Relaxed structures: F-43m AlAs(110) on F-43m CuBr(110)

1 cell of AlAs(110) on 1 of CuBr(110), with [1-10] along [1-10]; the film is strained by −0.8% and −0.8% in the plane and +0.5% along its normal. The learned potential PET-MAD placed the film on the substrate, for up to three pairs of terminations. DFT then relaxed up to 6 Å on each side of the interface, with the rest of the substrate held and the rest of the film rigid, and the same atoms of each slab alone.

The interface (9 Al, 9 As, 12 Br and 12 Cu atoms), relaxed in r2SCAN+rVV10:
42
Lattice="3.9765 0 0 0 5.6236 0 0 0 53.76" pbc="T T F"
Br 0.022 3.847 6.724
Cu 2.013 3.304 7.989
Cu 0.018 5.019 8.767
Br 2.004 1.003 8.868
Cu 1.993 2.685 10.548
Br 0.005 4.041 10.971
Cu 0 0 12.802
Br 1.988 1.406 12.802
Cu 1.988 2.812 14.79
Br 0 4.218 14.79
Cu 0 0 16.778
Br 1.988 1.406 16.778
Cu 1.988 2.812 18.767
Br 0 4.218 18.767
Cu 0 0 20.755
Br 1.988 1.406 20.755
Cu 1.988 2.812 22.743
Br 0 4.218 22.743
Cu 3.965 0.031 24.69
Br 1.978 1.424 24.746
Cu 1.972 2.835 26.749
Br 3.959 4.226 26.668
Br 1.95 1.308 28.682
Cu 3.918 5.351 28.855
As 3.945 3.961 30.675
Al 1.956 2.619 30.866
As 1.953 1.06 32.732
Al 3.942 5.266 32.724
Al 1.952 2.467 34.741
As 3.939 3.882 34.744
As 1.95 1.068 36.748
Al 3.937 5.276 36.748
Al 1.949 2.464 38.762
As 3.938 3.88 38.762
As 1.95 1.068 40.776
Al 3.937 5.276 40.776
Al 1.951 2.483 42.765
As 3.94 3.911 42.811
As 1.955 1.063 44.774
Al 3.944 5.264 44.899
Al 1.949 2.902 46.34
As 3.938 4.058 47.036

The strained slab of F-43m AlAs(110) alone (9 Al and 9 As atoms), relaxed in r2SCAN+rVV10:
18
Lattice="3.9765 0 0 0 5.6236 0 0 0 30.24" pbc="T T F"
As 3.939 4.062 6.849
Al 1.949 2.904 7.543
Al 3.943 5.265 8.985
As 1.954 1.064 9.108
Al 1.95 2.48 11.114
As 3.939 3.907 11.07
As 1.95 1.068 13.103
Al 3.937 5.276 13.102
Al 1.949 2.464 15.117
As 3.938 3.88 15.117
As 1.95 1.068 17.131
Al 3.937 5.276 17.131
Al 1.951 2.483 19.12
As 3.94 3.911 19.166
As 1.955 1.063 21.128
Al 3.944 5.264 21.253
Al 1.949 2.902 22.695
As 3.938 4.058 23.391
